Relaxed structures: Fr4ClBr3

In Fr4ClBr3, one Br atom in 12 was replaced by S, Se or Te. All runs used one cell of 32 atoms, in which the atoms and the lattice relaxed.

Fr4ClBr3 (Pm-3m), relaxed in HSE06:
{"group": "Pm-3m", "cell": {"a": 7.431}, "sites": [["Br", "3d", 0, 0, 0.5], ["Cl", "1b", 0.5, 0.5, 0.5], ["Fr", "1a", 0, 0, 0], ["Fr", "3c", 0, 0.5, 0.5]]}

Fr4ClBr3 (Pm-3m), relaxed in r2SCAN+D3(BJ)-ATM:
{"group": "Pm-3m", "cell": {"a": 7.351}, "sites": [["Br", "3d", 0, 0, 0.5], ["Cl", "1b", 0.5, 0.5, 0.5], ["Fr", "1a", 0, 0, 0], ["Fr", "3c", 0, 0.5, 0.5]]}

S substituting for Br in Fr4ClBr3 (Pm-3m), 1 in 12, spin-polarized, relaxed in HSE06:
{"group": "I4/mmm", "cell": {"a": 14.86, "c": 14.81}, "sites": [["Br", "2a", 0, 0, 0], ["Br", "4c", 0, 0.5, 0], ["Br", "16n", 0, 0.2491, 0.2501], ["Cl", "8h", 0.2495, 0.2495, 0], ["Fr", "4d", 0, 0.5, 0.25], ["Fr", "4e", 0, 0, 0.2539], ["Fr", "8f", 0.25, 0.25, 0.25], ["Fr", "8i", 0, 0.25, 0], ["Fr", "8j", 0, 0.2489, 0.5], ["S", "2b", 0, 0, 0.5]]}

S substituting for Br in Fr4ClBr3 (Pm-3m), 1 in 12, spin-polarized, relaxed in PBEsol:
{"group": "I4/mmm", "cell": {"a": 14.507, "c": 14.499}, "sites": [["Br", "2a", 0, 0, 0], ["Br", "4c", 0, 0.5, 0], ["Br", "16n", 0, 0.2499, 0.2501], ["Cl", "8h", 0.25, 0.25, 0.5], ["Fr", "4d", 0, 0.5, 0.25], ["Fr", "4e", 0, 0, 0.2537], ["Fr", "8f", 0.25, 0.25, 0.25], ["Fr", "8i", 0, 0.25, 0], ["Fr", "8j", 0, 0.2467, 0.5], ["S", "2b", 0, 0, 0.5]]}

S substituting for Br in Fr4ClBr3 (Pm-3m), 1 in 12, spin-polarized, relaxed in r2SCAN:
{"group": "I4/mmm", "cell": {"a": 14.804, "c": 14.748}, "sites": [["Br", "2a", 0, 0, 0], ["Br", "4c", 0, 0.5, 0], ["Br", "16n", 0, 0.2492, 0.25], ["Cl", "8h", 0.2494, 0.2494, 0], ["Fr", "4d", 0, 0.5, 0.25], ["Fr", "4e", 0, 0, 0.2543], ["Fr", "8f", 0.25, 0.25, 0.25], ["Fr", "8i", 0, 0.2501, 0], ["Fr", "8j", 0, 0.2488, 0.5], ["S", "2b", 0, 0, 0.5]]}

S substituting for Br in Fr4ClBr3 (Pm-3m), 1 in 12, spin-polarized, relaxed in r2SCAN+D3(BJ)-ATM:
{"group": "I4/mmm", "cell": {"a": 14.701, "c": 14.643}, "sites": [["Br", "2a", 0, 0, 0], ["Br", "4c", 0, 0.5, 0], ["Br", "16n", 0, 0.2492, 0.25], ["Cl", "8h", 0.2495, 0.2495, 0], ["Fr", "4d", 0, 0.5, 0.25], ["Fr", "4e", 0, 0, 0.2547], ["Fr", "8f", 0.25, 0.25, 0.25], ["Fr", "8i", 0, 0.2501, 0], ["Fr", "8j", 0, 0.2488, 0.5], ["S", "2b", 0, 0, 0.5]]}

Se substituting for Br in Fr4ClBr3 (Pm-3m), 1 in 12, spin-polarized, relaxed in HSE06:
{"group": "I4/mmm", "cell": {"a": 14.897, "c": 14.832}, "sites": [["Br", "2a", 0, 0, 0], ["Br", "4c", 0, 0.5, 0], ["Br", "16n", 0, 0.2494, 0.2498], ["Cl", "8h", 0.2487, 0.2487, 0], ["Fr", "4d", 0, 0.5, 0.25], ["Fr", "4e", 0, 0, 0.2507], ["Fr", "8f", 0.25, 0.25, 0.25], ["Fr", "8i", 0, 0.25, 0], ["Fr", "8j", 0, 0.2525, 0.5], ["Se", "2b", 0, 0, 0.5]]}

Se substituting for Br in Fr4ClBr3 (Pm-3m), 1 in 12, spin-polarized, relaxed in PBEsol:
{"group": "I4/mmm", "cell": {"a": 14.545, "c": 14.544}, "sites": [["Br", "2a", 0, 0, 0], ["Br", "4c", 0, 0.5, 0], ["Br", "16n", 0, 0.2501, 0.2499], ["Cl", "8h", 0.2499, 0.2499, 0], ["Fr", "4d", 0, 0.5, 0.25], ["Fr", "4e", 0, 0, 0.2499], ["Fr", "8f", 0.25, 0.25, 0.25], ["Fr", "8i", 0, 0.25, 0], ["Fr", "8j", 0, 0.2501, 0.5], ["Se", "2b", 0, 0, 0.5]]}

Se substituting for Br in Fr4ClBr3 (Pm-3m), 1 in 12, spin-polarized, relaxed in r2SCAN:
{"group": "I4/mmm", "cell": {"a": 14.838, "c": 14.767}, "sites": [["Br", "2a", 0, 0, 0], ["Br", "4c", 0, 0.5, 0], ["Br", "16n", 0, 0.2494, 0.2498], ["Cl", "8h", 0.249, 0.249, 0], ["Fr", "4d", 0, 0.5, 0.25], ["Fr", "4e", 0, 0, 0.2513], ["Fr", "8f", 0.25, 0.25, 0.25], ["Fr", "8i", 0, 0.2501, 0], ["Fr", "8j", 0, 0.2526, 0.5], ["Se", "2b", 0, 0, 0.5]]}

Se substituting for Br in Fr4ClBr3 (Pm-3m), 1 in 12, spin-polarized, relaxed in r2SCAN+D3(BJ)-ATM:
{"group": "I4/mmm", "cell": {"a": 14.735, "c": 14.666}, "sites": [["Br", "2a", 0, 0, 0], ["Br", "4c", 0, 0.5, 0], ["Br", "16n", 0, 0.2494, 0.2498], ["Cl", "8h", 0.2491, 0.2491, 0], ["Fr", "4d", 0, 0.5, 0.25], ["Fr", "4e", 0, 0, 0.2515], ["Fr", "8f", 0.25, 0.25, 0.25], ["Fr", "8i", 0, 0.2501, 0], ["Fr", "8j", 0, 0.2525, 0.5], ["Se", "2b", 0, 0, 0.5]]}

Te substituting for Br in Fr4ClBr3 (Pm-3m), 1 in 12, spin-polarized, relaxed in HSE06:
{"group": "I4/mmm", "cell": {"a": 14.969, "c": 14.883}, "sites": [["Br", "2a", 0, 0, 0], ["Br", "4c", 0, 0.5, 0], ["Br", "16n", 0, 0.2499, 0.2494], ["Cl", "8h", 0.2471, 0.2471, 0], ["Fr", "4d", 0, 0.5, 0.25], ["Fr", "4e", 0, 0, 0.244], ["Fr", "8f", 0.25, 0.25, 0.25], ["Fr", "8i", 0, 0.25, 0], ["Fr", "8j", 0, 0.2582, 0.5], ["Te", "2b", 0, 0, 0.5]]}

Te substituting for Br in Fr4ClBr3 (Pm-3m), 1 in 12, spin-polarized, relaxed in PBEsol:
{"group": "I4/mmm", "cell": {"a": 14.602, "c": 14.6}, "sites": [["Br", "2a", 0, 0, 0], ["Br", "4c", 0, 0.5, 0], ["Br", "16n", 0, 0.2506, 0.2494], ["Cl", "8h", 0.2489, 0.2489, 0], ["Fr", "4d", 0, 0.5, 0.25], ["Fr", "4e", 0, 0, 0.2431], ["Fr", "8f", 0.25, 0.25, 0.25], ["Fr", "8i", 0, 0.25, 0], ["Fr", "8j", 0, 0.2568, 0.5], ["Te", "2b", 0, 0, 0.5]]}

Te substituting for Br in Fr4ClBr3 (Pm-3m), 1 in 12, spin-polarized, relaxed in r2SCAN:
{"group": "I4/mmm", "cell": {"a": 14.91, "c": 14.821}, "sites": [["Br", "2a", 0, 0, 0], ["Br", "4c", 0, 0.5, 0], ["Br", "16n", 0, 0.2498, 0.2494], ["Cl", "8h", 0.2474, 0.2474, 0], ["Fr", "4d", 0, 0.5, 0.25], ["Fr", "4e", 0, 0, 0.2442], ["Fr", "8f", 0.25, 0.25, 0.25], ["Fr", "8i", 0, 0.2501, 0], ["Fr", "8j", 0, 0.2587, 0.5], ["Te", "2b", 0, 0, 0.5]]}

Te substituting for Br in Fr4ClBr3 (Pm-3m), 1 in 12, spin-polarized, relaxed in r2SCAN+D3(BJ)-ATM:
{"group": "I4/mmm", "cell": {"a": 14.805, "c": 14.719}, "sites": [["Br", "2a", 0, 0, 0], ["Br", "4c", 0, 0.5, 0], ["Br", "16n", 0, 0.2498, 0.2494], ["Cl", "8h", 0.2477, 0.2477, 0], ["Fr", "4d", 0, 0.5, 0.25], ["Fr", "4e", 0, 0, 0.2445], ["Fr", "8f", 0.25, 0.25, 0.25], ["Fr", "8i", 0, 0.2501, 0], ["Fr", "8j", 0, 0.2587, 0.5], ["Te", "2b", 0, 0, 0.5]]}
